Relaxed surfaces of Hf3ZrN (Cm)

Miller indices refer to the conventional cell with roughly a = 10.4 Å, b = 6.4 Å, c = 5.7 Å, beta = 90.1°. A slab's termination, or an adsorbate's site, needn't be the most stable one. Unless it was free, the lattice is the bulk crystal's, which may come from another functional.

A (001) slab (12 Hf, 4 N and 4 Zr atoms), relaxed in r2SCAN with the first 10 atoms held:
20
Lattice="6.0937 0 0 -2.7118 5.4571 0 0 0 24.5284" pbc="T T F"
Hf 6.045 0.03 6.339
Zr 1.816 2.651 6.285
Hf -1.335 2.697 7.284
Hf 0.372 5.452 7.284
N 5.082 0.627 8.133
N 2.776 2.056 8.148
Hf 0.885 1.341 8.976
Hf 2.575 4.068 8.976
Hf 3.938 1.336 9.946
Zr -0.483 4.076 10.12
Zr 1.75 2.692 11.919
Hf -2.707 5.454 11.93
Hf 3.1 0.017 12.88
Hf 4.746 2.674 12.88
N 5.083 0.626 13.804
N 2.782 2.052 13.826
Hf 0.884 1.34 14.613
Hf 2.575 4.069 14.613
Hf 3.938 1.336 15.545
Zr -0.474 4.07 15.582

A (001) slab with O added as an adsorbate (12 Hf, 4 N, 1 O and 4 Zr atoms), relaxed in r2SCAN with the first 10 atoms held:
21
Lattice="6.0937 0 0 -2.7118 5.4571 0 0 0 24.5284" pbc="T T F"
Zr -0.472 4.069 6.419
Hf 3.941 1.334 6.469
Hf 0.887 1.339 7.409
Hf 2.578 4.067 7.409
N 5.086 0.624 8.217
N 2.785 2.051 8.196
Hf 3.098 0.005 9.118
Hf 4.756 2.681 9.118
Hf 6.092 0.001 10.102
Zr 1.761 2.685 10.12
Zr -0.475 4.071 11.954
Hf 3.944 1.332 12.064
Hf 0.887 1.339 13.018
Hf 2.577 4.066 13.018
N 5.1 0.616 13.893
N 2.779 2.054 13.854
Hf 3.113 0.022 14.764
Hf 4.747 2.66 14.764
Hf -2.583 5.377 15.612
Zr 1.76 2.686 15.658
O -0.733 4.231 15.929

A (001) slab with O added as an adsorbate (12 Hf, 4 N, 1 O and 4 Zr atoms), relaxed in r2SCAN with the first 10 atoms held:
21
Lattice="6.0937 0 0 -2.7118 5.4571 0 0 0 24.5284" pbc="T T F"
Zr -0.472 4.069 6.419
Hf 3.941 1.334 6.469
Hf 0.887 1.339 7.409
Hf 2.578 4.067 7.409
N 5.086 0.624 8.217
N 2.785 2.051 8.196
Hf 3.098 0.005 9.118
Hf 4.756 2.681 9.118
Hf 6.092 0.001 10.102
Zr 1.761 2.685 10.12
Zr -0.484 4.057 11.914
Hf 3.96 1.339 12.089
Hf 0.934 1.324 13.047
Hf 2.548 4.088 13.005
N 5.105 0.643 13.911
N 2.806 2.073 13.858
Hf -1.286 2.818 14.609
Hf 3.181 0.124 15.009
Hf 0.011 0.112 15.711
Zr 1.866 2.793 15.707
O 1.714 4.741 16.503

A (001) slab with H added as an adsorbate (1 H, 12 Hf, 4 N and 4 Zr atoms), relaxed in r2SCAN with the first 10 atoms held:
21
Lattice="6.0937 0 0 -2.7118 5.4571 0 0 0 24.5284" pbc="T T F"
Zr -0.472 4.069 6.419
Hf 3.941 1.334 6.469
Hf 0.887 1.339 7.409
Hf 2.578 4.067 7.409
N 5.086 0.624 8.217
N 2.785 2.051 8.196
Hf 3.098 0.005 9.118
Hf 4.756 2.681 9.118
Hf 6.092 0.001 10.102
Zr 1.761 2.685 10.12
Zr -0.474 4.076 11.924
Hf 3.934 1.313 12.072
Hf 0.858 1.359 13.022
Hf 2.608 4.036 13.045
N 5.071 0.598 13.898
N 2.764 2.027 13.868
Hf 0.317 5.37 14.646
Hf 4.706 2.6 14.867
Zr 1.736 2.614 15.697
Hf 3.337 5.409 15.669
H -0.182 1.876 16.417

A (001) slab with H added as an adsorbate (1 H, 12 Hf, 4 N and 4 Zr atoms), relaxed in r2SCAN with the first 10 atoms held:
21
Lattice="6.0937 0 0 -2.7118 5.4571 0 0 0 24.5284" pbc="T T F"
Zr -0.472 4.069 6.419
Hf 3.941 1.334 6.469
Hf 0.887 1.339 7.409
Hf 2.578 4.067 7.409
N 5.086 0.624 8.217
N 2.785 2.051 8.196
Hf 3.098 0.005 9.118
Hf 4.756 2.681 9.118
Hf 6.092 0.001 10.102
Zr 1.761 2.685 10.12
Zr -0.488 4.079 11.944
Hf 3.947 1.331 12.065
Hf 0.886 1.352 13.024
Hf 2.566 4.062 13.024
N 5.079 0.629 13.9
N 2.782 2.053 13.858
Hf -1.338 2.704 14.733
Hf 0.365 5.452 14.733
Hf -2.691 5.444 15.633
Zr 1.854 2.627 15.73
H -0.904 4.337 15.902

A (001) slab with H added as an adsorbate (1 H, 12 Hf, 4 N and 4 Zr atoms), relaxed in r2SCAN with the first 10 atoms held:
21
Lattice="6.0937 0 0 -2.7118 5.4571 0 0 0 24.5284" pbc="T T F"
Zr -0.472 4.069 6.419
Hf 3.941 1.334 6.469
Hf 0.887 1.339 7.409
Hf 2.578 4.067 7.409
N 5.086 0.624 8.217
N 2.785 2.051 8.196
Hf 3.098 0.005 9.118
Hf 4.756 2.681 9.118
Hf 6.092 0.001 10.102
Zr 1.761 2.685 10.12
Zr -0.482 4.075 11.942
Hf 3.931 1.34 12.066
Hf 0.891 1.34 13.024
Hf 2.579 4.063 13.024
N 5.081 0.628 13.869
N 2.781 2.053 13.892
Hf -1.32 2.696 14.731
Hf 0.38 5.439 14.731
Hf 6.008 0.053 15.676
Zr 1.747 2.694 15.694
H -0.081 3.827 15.914

A (001) slab with OH added as an adsorbate (1 H, 12 Hf, 4 N, 1 O and 4 Zr atoms), relaxed in r2SCAN with the first 10 atoms held:
22
Lattice="6.0937 0 0 -2.7118 5.4571 0 0 0 24.5284" pbc="T T F"
Zr -0.472 4.069 6.419
Hf 3.941 1.334 6.469
Hf 0.887 1.339 7.409
Hf 2.578 4.067 7.409
N 5.086 0.624 8.217
N 2.785 2.051 8.196
Hf 3.098 0.005 9.118
Hf 4.756 2.681 9.118
Hf 6.092 0.001 10.102
Zr 1.761 2.685 10.12
Zr -0.479 4.084 11.923
Hf 3.936 1.315 12.073
Hf 0.856 1.366 13.035
Hf 2.607 4.041 13.028
N 5.071 0.594 13.899
N 2.775 2.032 13.864
Hf 0.318 5.365 14.634
Hf 4.697 2.586 14.897
Zr 1.762 2.612 15.71
Hf 3.314 5.372 15.672
O -0.091 1.826 16.72
H -0.616 2.104 17.482

A (001) slab with OH added as an adsorbate (1 H, 12 Hf, 4 N, 1 O and 4 Zr atoms), relaxed in r2SCAN with the first 10 atoms held:
22
Lattice="6.0937 0 0 -2.7118 5.4571 0 0 0 24.5284" pbc="T T F"
Zr -0.472 4.069 6.419
Hf 3.941 1.334 6.469
Hf 0.887 1.339 7.409
Hf 2.578 4.067 7.409
N 5.086 0.624 8.217
N 2.785 2.051 8.196
Hf 3.098 0.005 9.118
Hf 4.756 2.681 9.118
Hf 6.092 0.001 10.102
Zr 1.761 2.685 10.12
Zr -0.48 4.071 11.92
Hf 3.94 1.337 12.058
Hf 0.886 1.344 13.057
Hf 2.579 4.067 13.07
N 5.093 0.628 13.892
N 2.773 2.05 13.889
Hf 3.068 0 14.699
Hf -1.296 2.696 14.689
Zr 1.859 2.686 15.789
Hf 3.296 5.447 15.751
O 2.799 4.045 17.28
H 3.507 3.701 17.837

A (001) slab with OH added as an adsorbate (1 H, 12 Hf, 4 N, 1 O and 4 Zr atoms), relaxed in r2SCAN with the first 10 atoms held:
22
Lattice="6.0937 0 0 -2.7118 5.4571 0 0 0 24.5284" pbc="T T F"
Hf 6.045 0.03 6.339
Zr 1.816 2.651 6.285
Hf -1.335 2.697 7.284
Hf 0.372 5.452 7.284
N 5.082 0.627 8.133
N 2.776 2.056 8.148
Hf 0.885 1.341 8.976
Hf 2.575 4.068 8.976
Hf 3.938 1.336 9.946
Zr -0.483 4.076 10.12
Zr 1.75 2.695 11.916
Hf 3.379 5.453 11.943
Hf 3.098 0.009 12.881
Hf 4.751 2.683 12.878
N 5.068 0.604 13.828
N 2.788 2.088 13.794
Hf 0.898 1.349 14.562
Hf 2.564 4.053 14.711
Hf 3.929 1.371 15.522
Zr -0.477 4.043 15.611
O 1.334 4.967 16.589
H 1.882 4.681 17.331
